Relaxed point defects in ICsSb4O6 (P6/mmm)

Each is one defect in a periodic cell, named by the atoms that it adds and removes. Nearby atoms may have rearranged, and its site needn't be the most stable one. Unless it was free, the lattice is the bulk crystal's, which may come from another functional.

Sb in place of one Cs atom (Cs3I4O24Sb17, charge +1, atomic moments summing to 0.5 μB), loosely relaxed in r2SCAN:
48
Lattice="0 0 9.9908 11.5869 0 0 5.7934 10.0345 0" pbc="T T T"
I 11.669 9.965 0.034
I 17.328 9.995 0.003
Sb 2.874 1.661 2.023
Sb 11.561 6.674 2.018
Sb 5.792 3.337 2.109
Sb 11.542 3.333 2.052
Sb 8.667 8.365 2.055
Sb 14.485 8.357 2.143
Sb 8.693 1.587 2.25
Sb 5.749 6.714 2.255
O 2.923 0.003 3.091
O 4.309 2.506 3.101
O 13.03 2.539 3.059
O 11.571 5.016 3.091
O 10.138 7.531 3.082
O 13.011 7.516 3.105
O 7.204 2.445 3.2
O 10.109 2.552 3.19
O 5.783 5 3.21
O 7.28 7.488 3.184
O 15.97 7.718 3.517
O 14.697 9.934 3.497
Cs 14.327 4.788 4.977
Cs 8.79 5.065 4.989
Sb 16.228 9.311 4.96
Cs 11.322 10.021 4.978
O 15.993 7.735 6.414
O 14.728 9.953 6.411
O 7.228 2.448 6.747
O 5.803 5.005 6.728
O 4.333 2.507 6.847
O 10.139 2.556 6.785
O 7.298 7.501 6.786
O 13.025 7.545 6.828
O 2.937 0.01 6.885
O 13.054 2.551 6.912
O 11.595 5.028 6.872
O 10.155 7.545 6.883
Sb 8.711 1.588 7.71
Sb 5.751 6.722 7.684
Sb 5.818 3.345 7.835
Sb 14.5 8.394 7.793
Sb 2.902 1.675 7.942
Sb 11.566 3.349 7.919
Sb 11.594 6.695 7.932
Sb 8.684 8.369 7.918
I 8.499 5.078 9.977
I 14.472 5.071 9.98
